Relaxed surfaces of CdRh6Si3As (P-6m2)

Miller indices refer to the conventional cell with roughly a = 7.1 Å, c = 3.7 Å. A slab's termination, or an adsorbate's site, needn't be the most stable one. Unless it was free, the lattice is the bulk crystal's, which may come from another functional.

A (10-11) slab (3 As, 3 Cd, 18 Rh and 9 Si atoms), relaxed in RPBE with the first 20 atoms held:
33
Lattice="7.1931 0 0 3.5966 7.2345 0 0 0 23.4761" pbc="T T F"
Rh 7.193 1.036 6.067
As 7.193 3.473 6.597
Si 2.054 0.187 6.673
Si 5.139 0.187 6.673
Rh 2.162 2.494 7.336
Rh 5.031 2.494 7.336
Rh 5.674 5.289 7.685
Rh 8.712 5.289 7.685
Si 3.597 4.198 8.289
Rh 3.597 0.34 8.473
Cd 0 0 8.701
Rh 7.193 2.929 9.107
Si 2.156 2.007 9.652
Si 5.037 2.007 9.652
As 7.193 5.446 9.757
Rh 2.182 4.362 10.397
Rh 5.012 4.362 10.397
Rh 5.602 7.173 10.874
Rh 8.784 7.173 10.874
Si 3.597 6.026 11.551
Rh 3.597 2.207 11.61
Cd 7.193 1.885 11.826
Rh 7.193 4.825 12.225
Si 2.15 3.862 12.778
Si 5.043 3.862 12.778
As 3.597 0.097 13.018
Rh 5.033 6.209 13.523
Rh 9.353 6.209 13.523
Rh 1.993 1.796 14.015
Rh 5.2 1.796 14.015
Si 7.193 0.615 14.456
Rh 3.597 4.035 14.565
Cd 7.193 3.67 14.843

A (10-11) slab with CO added as an adsorbate (3 As, 1 C, 3 Cd, 1 O, 18 Rh and 9 Si atoms), relaxed in RPBE with the first 20 atoms held:
35
Lattice="7.1931 0 0 3.5966 7.2345 0 0 0 23.4761" pbc="T T F"
Rh 7.193 1.036 6.067
As 7.193 3.473 6.597
Si 2.054 0.187 6.673
Si 5.139 0.187 6.673
Rh 2.162 2.494 7.336
Rh 5.031 2.494 7.336
Rh 5.674 5.289 7.685
Rh 8.712 5.289 7.685
Si 3.597 4.198 8.289
Rh 3.597 0.34 8.473
Cd 0 0 8.701
Rh 7.193 2.929 9.107
Si 2.156 2.007 9.652
Si 5.037 2.007 9.652
As 7.193 5.446 9.757
Rh 2.182 4.362 10.397
Rh 5.012 4.362 10.397
Rh 5.602 7.173 10.874
Rh 8.784 7.173 10.874
Si 3.597 6.026 11.551
Rh 3.597 2.209 11.617
Cd 7.194 1.853 11.845
Rh 7.194 4.794 12.237
Si 2.149 3.859 12.789
Si 5.046 3.858 12.787
As 3.597 0.059 12.978
Rh 5.02 6.241 13.515
Rh 9.369 6.24 13.515
Rh 2.085 1.785 14.129
Rh 5.113 1.784 14.126
Si 7.195 0.616 14.527
Rh 3.6 4.076 14.601
Cd 7.191 3.611 14.831
C 3.601 2.353 15.635
O 3.6 2 16.777
